Relaxed surfaces of Pd6ZnBi (P4/mmm)

Miller indices refer to the conventional cell with roughly a = 4.0 Å, c = 8.0 Å. A slab's termination, or an adsorbate's site, needn't be the most stable one. Unless it was free, the lattice is the bulk crystal's, which may come from another functional.

A (112) slab (5 Bi, 30 Pd and 5 Zn atoms), relaxed in r2SCAN:
40
Lattice="5.6698 0 0 0 9.7172 0 0 0 23.8088" pbc="T T F"
Pd 1.402 0.653 7.29
Pd 4.268 0.653 7.29
Bi 2.835 3.25 7.27
Pd 0 3.265 7.29
Pd 1.407 5.744 7.431
Pd 4.263 5.744 7.431
Pd 2.835 8.041 7.38
Zn 0 8.027 7.458
Bi 0 1.565 9.56
Pd 2.835 1.569 9.566
Zn 2.835 6.406 9.63
Pd 1.419 8.739 9.59
Pd 4.25 8.739 9.59
Pd 1.427 4.067 9.654
Pd 4.243 4.067 9.654
Pd 0 6.398 9.665
Pd 1.416 2.424 11.935
Pd 4.254 2.424 11.935
Zn 0 4.755 11.904
Pd 2.835 4.755 11.904
Pd 1.416 7.085 11.873
Pd 4.254 7.085 11.873
Pd 0 9.613 11.904
Bi 2.835 9.613 11.904
Pd 0 3.112 14.143
Pd 1.419 0.77 14.219
Pd 4.25 0.77 14.219
Zn 2.835 3.103 14.179
Pd 1.427 5.443 14.155
Pd 4.243 5.443 14.155
Bi 0 7.944 14.248
Pd 2.835 7.94 14.243
Zn 0 1.482 16.351
Pd 2.835 1.469 16.428
Pd 1.407 3.766 16.378
Pd 4.263 3.766 16.378
Pd 0 6.244 16.519
Bi 2.835 6.26 16.539
Pd 1.402 8.857 16.519
Pd 4.268 8.857 16.519

A (001) slab (2 Bi, 12 Pd and 2 Zn atoms), relaxed in r2SCAN with the first 8 atoms held:
16
Lattice="4.0092 0 0 0 4.0092 0 0 0 28.1506" pbc="T T F"
Pd 2.005 0 10.937
Pd 0 2.005 10.937
Pd 0 0 13.029
Bi 2.005 2.005 13.029
Pd 2.005 0 15.122
Pd 0 2.005 15.122
Pd 0 0 16.975
Zn 2.005 2.005 16.975
Pd 2.005 0 7.304
Pd 0 2.005 7.304
Zn 2.005 2.005 9.048
Pd 0 0 9.109
Pd 2.005 0 18.82
Pd 0 2.005 18.82
Pd 0 0 20.804
Bi 2.005 2.005 20.854

A (113) slab (12 Bi, 72 Pd and 12 Zn atoms), relaxed in r2SCAN:
96
Lattice="5.6698 0 0 0 23.2041 0 0 0 26.0296" pbc="T T F"
Bi 0 0.919 7.362
Pd 2.835 0.843 7.453
Pd 1.421 3.21 7.954
Pd 4.249 3.21 7.954
Pd 1.426 14.724 8.055
Pd 4.244 14.724 8.055
Pd 0 5.456 8.206
Zn 2.835 5.434 8.273
Pd 2.835 16.957 8.326
Zn 0 16.89 8.412
Pd 1.436 7.703 8.587
Pd 4.234 7.703 8.587
Pd 1.389 19.208 8.648
Pd 4.281 19.208 8.648
Bi 2.835 21.649 9.03
Pd 0 21.77 8.994
Bi 0 10.21 9.054
Pd 2.835 10.185 9.1
Pd 1.432 12.556 9.717
Pd 4.238 12.556 9.717
Pd 1.4 0.979 9.786
Pd 4.27 0.979 9.786
Pd 2.835 3.245 10.227
Zn 0 3.266 10.216
Pd 0 14.806 10.313
Zn 2.835 14.821 10.261
Pd 1.421 5.563 10.51
Pd 4.249 5.563 10.51
Pd 1.421 17.138 10.631
Pd 4.248 17.138 10.631
Pd 0 8.078 10.979
Bi 2.835 8.086 10.997
Bi 0 19.64 11.053
Pd 2.835 19.614 11.075
Pd 1.429 22.075 11.547
Pd 4.241 22.075 11.547
Pd 1.406 10.519 11.583
Pd 4.263 10.519 11.583
Pd 0 1.141 12.139
Zn 2.835 1.203 12.114
Zn 0 12.788 12.094
Pd 2.835 12.796 12.095
Pd 1.415 3.481 12.498
Pd 4.255 3.481 12.498
Pd 1.422 15.1 12.572
Pd 4.248 15.1 12.572
Bi 0 5.966 12.934
Pd 2.835 5.96 12.963
Pd 0 17.589 13.066
Bi 2.835 17.583 13.095
Pd 1.413 8.449 13.457
Pd 4.257 8.449 13.457
Pd 1.42 20.068 13.531
Pd 4.25 20.068 13.531
Pd 0 10.753 13.935
Zn 2.835 10.76 13.935
Zn 0 22.346 13.916
Pd 2.835 22.408 13.89
Pd 1.429 13.03 14.447
Pd 4.241 13.03 14.447
Pd 1.406 1.474 14.483
Pd 4.264 1.474 14.483
Pd 0 3.935 14.955
Bi 2.835 3.909 14.977
Bi 0 15.463 15.032
Pd 2.835 15.471 15.05
Pd 1.414 6.411 15.398
Pd 4.256 6.411 15.398
Pd 1.414 17.986 15.52
Pd 4.256 17.986 15.52
Pd 2.835 8.743 15.717
Zn 0 8.728 15.769
Pd 0 20.304 15.802
Zn 2.835 20.283 15.813
Pd 1.435 22.57 16.243
Pd 4.235 22.57 16.243
Pd 1.403 10.993 16.313
Pd 4.267 10.993 16.313
Pd 0 13.364 16.929
Pd 2.835 1.779 17.035
Bi 0 1.9 16.999
Bi 2.835 13.339 16.975
Pd 1.446 4.341 17.381
Pd 4.224 4.341 17.381
Pd 1.399 15.846 17.443
Pd 4.271 15.846 17.443
Zn 2.835 6.659 17.617
Pd 0 6.592 17.704
Zn 0 18.115 17.757
Pd 2.835 18.093 17.823
Pd 1.409 8.825 17.974
Pd 4.261 8.825 17.974
Pd 1.414 20.339 18.076
Pd 4.256 20.339 18.076
Pd 0 22.706 18.577
Bi 2.835 22.63 18.667

A (111) slab (8 Bi, 48 Pd and 8 Zn atoms), relaxed in r2SCAN:
64
Lattice="5.6698 0 0 0 16.7706 0 0 0 25.132" pbc="T T F"
Bi 0 2.594 7.318
Pd 2.835 2.662 7.309
Pd 1.442 0.291 8.027
Pd 4.228 0.291 8.027
Pd 1.407 8.527 7.958
Pd 4.263 8.527 7.958
Pd 2.835 6.347 8.654
Zn 0 6.408 8.679
Pd 0 14.887 8.72
Zn 2.835 14.885 8.771
Pd 1.397 4.173 9.204
Pd 4.272 4.173 9.204
Pd 1.439 12.709 9.309
Pd 4.231 12.709 9.309
Bi 0 10.282 9.62
Pd 2.835 10.256 9.68
Pd 0 1.802 10.024
Bi 2.835 1.804 10.008
Pd 1.419 7.742 10.526
Pd 4.251 7.742 10.526
Pd 1.419 16.146 10.67
Pd 4.251 16.146 10.67
Pd 0 5.48 11.17
Zn 2.835 5.487 11.203
Zn 0 13.909 11.288
Pd 2.835 13.912 11.329
Pd 1.413 11.634 11.833
Pd 4.257 11.634 11.833
Pd 1.425 3.317 11.997
Pd 4.245 3.317 11.997
Pd 0 9.243 12.411
Bi 2.835 9.245 12.408
Bi 0 0.816 12.724
Pd 2.835 0.819 12.721
Pd 1.41 6.744 13.135
Pd 4.26 6.744 13.135
Pd 1.422 15.199 13.299
Pd 4.248 15.199 13.299
Pd 0 12.921 13.803
Zn 2.835 12.923 13.844
Zn 0 4.574 13.929
Pd 2.835 4.582 13.962
Pd 1.416 10.686 14.462
Pd 4.254 10.686 14.462
Pd 1.416 2.319 14.606
Pd 4.254 2.319 14.606
Bi 0 8.257 15.124
Pd 2.835 8.259 15.108
Pd 0 16.576 15.452
Bi 2.835 16.551 15.512
Pd 1.396 14.123 15.823
Pd 4.274 14.123 15.823
Pd 1.437 5.888 15.928
Pd 4.232 5.888 15.928
Zn 0 11.947 16.361
Pd 2.835 11.945 16.412
Pd 0 3.715 16.478
Zn 2.835 3.653 16.453
Pd 1.393 9.771 17.105
Pd 4.277 9.771 17.105
Pd 1.428 1.535 17.174
Pd 4.242 1.535 17.174
Pd 0 7.4 17.823
Bi 2.835 7.468 17.814

A (001) slab (8 Bi, 48 Pd and 8 Zn atoms), relaxed in r2SCAN:
64
Lattice="5.6698 0 0 0 11.3397 0 0 0 30.2431" pbc="T T F"
Pd 0 0.137 7.506
Pd 2.835 2.698 7.506
Bi 0 2.922 7.477
Bi 2.835 11.253 7.477
Pd 1.43 4.357 9.277
Pd 4.24 4.357 9.277
Pd 1.405 9.817 9.277
Pd 4.265 9.817 9.277
Pd 1.417 7.087 9.397
Pd 4.252 7.087 9.397
Pd 1.417 1.417 9.515
Pd 4.252 1.417 9.515
Zn 0 2.97 11.187
Pd 2.835 3.013 11.165
Pd 0 5.654 11.203
Zn 2.835 5.734 11.186
Zn 0 8.441 11.186
Pd 2.835 8.521 11.203
Pd 0 11.161 11.165
Zn 2.835 11.205 11.187
Pd 1.417 1.417 12.885
Pd 4.252 1.417 12.885
Pd 1.419 4.292 13.087
Pd 4.251 4.292 13.087
Pd 1.417 7.087 13.061
Pd 4.252 7.087 13.061
Pd 1.416 9.882 13.087
Pd 4.254 9.882 13.087
Bi 2.835 0.005 15.055
Pd 0 0.053 15.059
Bi 0 2.83 15.055
Pd 2.835 2.782 15.059
Pd 0 5.723 15.184
Bi 2.835 5.675 15.188
Bi 0 8.5 15.188
Pd 2.835 8.452 15.184
Pd 1.417 1.417 17.182
Pd 4.252 1.417 17.182
Pd 1.416 4.213 17.156
Pd 4.254 4.213 17.156
Pd 1.419 9.962 17.156
Pd 4.251 9.962 17.156
Pd 1.417 7.087 17.359
Pd 4.252 7.087 17.359
Pd 2.835 2.851 19.04
Pd 0 11.324 19.04
Zn 2.835 0.064 19.057
Zn 0 2.771 19.057
Pd 0 5.491 19.078
Zn 2.835 5.535 19.056
Zn 0 8.639 19.056
Pd 2.835 8.683 19.078
Pd 1.417 7.087 20.728
Pd 4.252 7.087 20.728
Pd 1.417 1.417 20.846
Pd 4.252 1.417 20.846
Pd 1.405 4.148 20.966
Pd 4.265 4.148 20.966
Pd 1.43 10.027 20.966
Pd 4.24 10.027 20.966
Pd 0 5.806 22.737
Pd 2.835 8.368 22.737
Bi 2.835 5.583 22.766
Bi 0 8.591 22.766
